Relaxed structures: Pm-3m SrTl(100) on Fm-3m VN(100)

1 cell of SrTl(100) on 2 of VN(100), with [001] along [001]; the film is strained by +1.7% and +1.7% in the plane and −1.5% along its normal. The learned potential PET-MAD placed the film on the substrate, for up to three pairs of terminations. DFT then relaxed up to 6 Å on each side of the interface, with the rest of the substrate held and the rest of the film rigid, and the same atoms of each slab alone.

The interface (12 N, 3 Sr, 3 Tl and 12 V atoms), relaxed in r2SCAN+rVV10:
30
Lattice="2.8987 2.8987 0 -2.8987 2.8987 0 0 0 35.84" pbc="T T F"
N -2.894 2.902 6.503
N 0.005 2.902 6.503
V -1.449 1.45 6.751
V 1.45 1.45 6.751
V 0.002 2.895 8.553
V 0.002 5.794 8.553
N -1.445 1.447 8.664
N -1.445 4.346 8.664
N 0 0 10.699
V -1.449 1.449 10.699
V 1.449 1.449 10.699
N 0 2.899 10.699
V -2.807 2.867 12.658
V -0.063 2.907 12.659
N 1.444 1.484 12.763
N 1.465 4.297 12.757
N 0 0.028 14.774
N 0.001 2.867 14.778
V 1.415 4.352 14.836
V -1.419 4.344 14.851
V 0.004 2.975 16.667
V 0.008 5.714 16.663
N -1.405 1.442 16.983
N 1.418 1.452 17.023
Sr 1.011 1.435 19.534
Tl 0.982 4.332 21.522
Sr 0.978 1.433 23.562
Tl 0.981 4.332 25.624
Sr 0.981 1.43 27.557
Tl 0.984 4.324 29.452

The strained slab of Pm-3m SrTl(100) alone (3 Sr and 3 Tl atoms), relaxed in r2SCAN+rVV10:
6
Lattice="2.8987 2.8987 0 -2.8987 2.8987 0 0 0 23.04" pbc="T T F"
Sr 1.135 1.149 6.428
Tl 1.135 4.048 8.267
Sr 1.135 1.15 10.481
Tl 1.134 4.05 12.589
Sr 1.135 1.148 14.522
Tl 1.138 4.042 16.418

The interface (12 N, 3 Sr, 3 Tl and 12 V atoms), relaxed in r2SCAN+rVV10:
30
Lattice="2.8987 2.8987 0 -2.8987 2.8987 0 0 0 35.84" pbc="T T F"
N -2.894 2.902 6.597
N 0.005 2.902 6.597
V -1.449 1.45 6.846
V 1.45 1.45 6.846
V 0.002 2.895 8.647
V 0.002 5.794 8.647
N -1.445 1.447 8.758
N -1.445 4.346 8.758
N 0 0 10.793
V -1.449 1.449 10.793
V 1.449 1.449 10.793
N 0 2.899 10.793
N -1.445 1.495 12.845
V 0.102 2.888 12.768
V 2.821 2.901 12.775
N -1.438 4.292 12.845
V -1.436 1.533 14.941
N 0.059 2.9 14.858
N 2.837 2.883 14.856
V -1.468 4.251 14.928
V -2.825 2.904 16.795
V -0.022 2.881 16.803
N -1.432 1.439 17.022
N -1.427 4.354 16.993
Tl 1.503 1.534 19.43
Sr -1.4 1.521 21.177
Tl 1.498 1.52 23.292
Sr -1.4 1.522 25.337
Tl 1.498 1.524 27.442
Sr -1.402 1.518 29.237

The strained slab of Pm-3m SrTl(100) alone (3 Sr and 3 Tl atoms), relaxed in r2SCAN+rVV10:
6
Lattice="2.8987 2.8987 0 -2.8987 2.8987 0 0 0 23.04" pbc="T T F"
Tl -1.416 4.146 6.595
Sr 1.482 4.147 8.411
Tl -1.417 4.147 10.403
Sr 1.481 4.148 12.508
Tl -1.419 4.15 14.613
Sr 1.479 4.144 16.409
